Relaxed structures from a DFT study of the gas-phase reaction Si(CH3)2(N(CH3)2)2 + HOSiH2OSiH2OH → Si(CH3)2(N(CH3)2)(OSiH2OSiH2OH) + HN(CH3)2; second reactant: a molecular model of a pair of neighbouring silanols, surface modeled: silica

They can include metastable forms and fragments. Learned potentials proposed many of the starting structures.

The products' complex (6 C, 24 H, 2 N, 3 O and 3 Si atoms, singlet), relaxed in ωB97X-D3(BJ):
38
pbc="F F F"
C -1.417 2.24 1.508
H -0.604 1.852 2.136
H -2.276 2.501 2.159
H -1.052 3.174 1.046
N -1.774 1.278 0.483
C -2.728 1.792 -0.482
H -2.963 1.032 -1.243
H -3.682 2.1 -0.01
H -2.314 2.669 -1.012
Si -1.622 -0.424 0.691
C -3.287 -1.256 0.828
H -3.913 -1.052 -0.055
H -3.173 -2.348 0.91
H -3.831 -0.899 1.717
C -0.567 -0.813 2.169
H -1.056 -0.501 3.105
H -0.402 -1.901 2.222
H 0.409 -0.312 2.097
N 3.236 -0.949 0.03
C 2.467 -2.143 0.383
H 1.492 -2.114 -0.129
H 2.275 -2.153 1.465
H 2.98 -3.083 0.103
C 3.621 -0.919 -1.382
H 4.224 -0.022 -1.584
H 2.715 -0.863 -2.005
H 4.193 -1.814 -1.692
O 1.53 1.201 0.29
H 4.068 -0.898 0.607
Si 1.116 1.843 -1.146
H 2.325 2.291 -1.891
H 0.223 2.996 -0.906
O 0.381 0.77 -2.148
Si -0.496 -0.601 -2.151
H 0.325 -1.684 -2.747
H -1.708 -0.369 -2.977
O -0.916 -1.082 -0.658
H 2.197 0.461 0.271
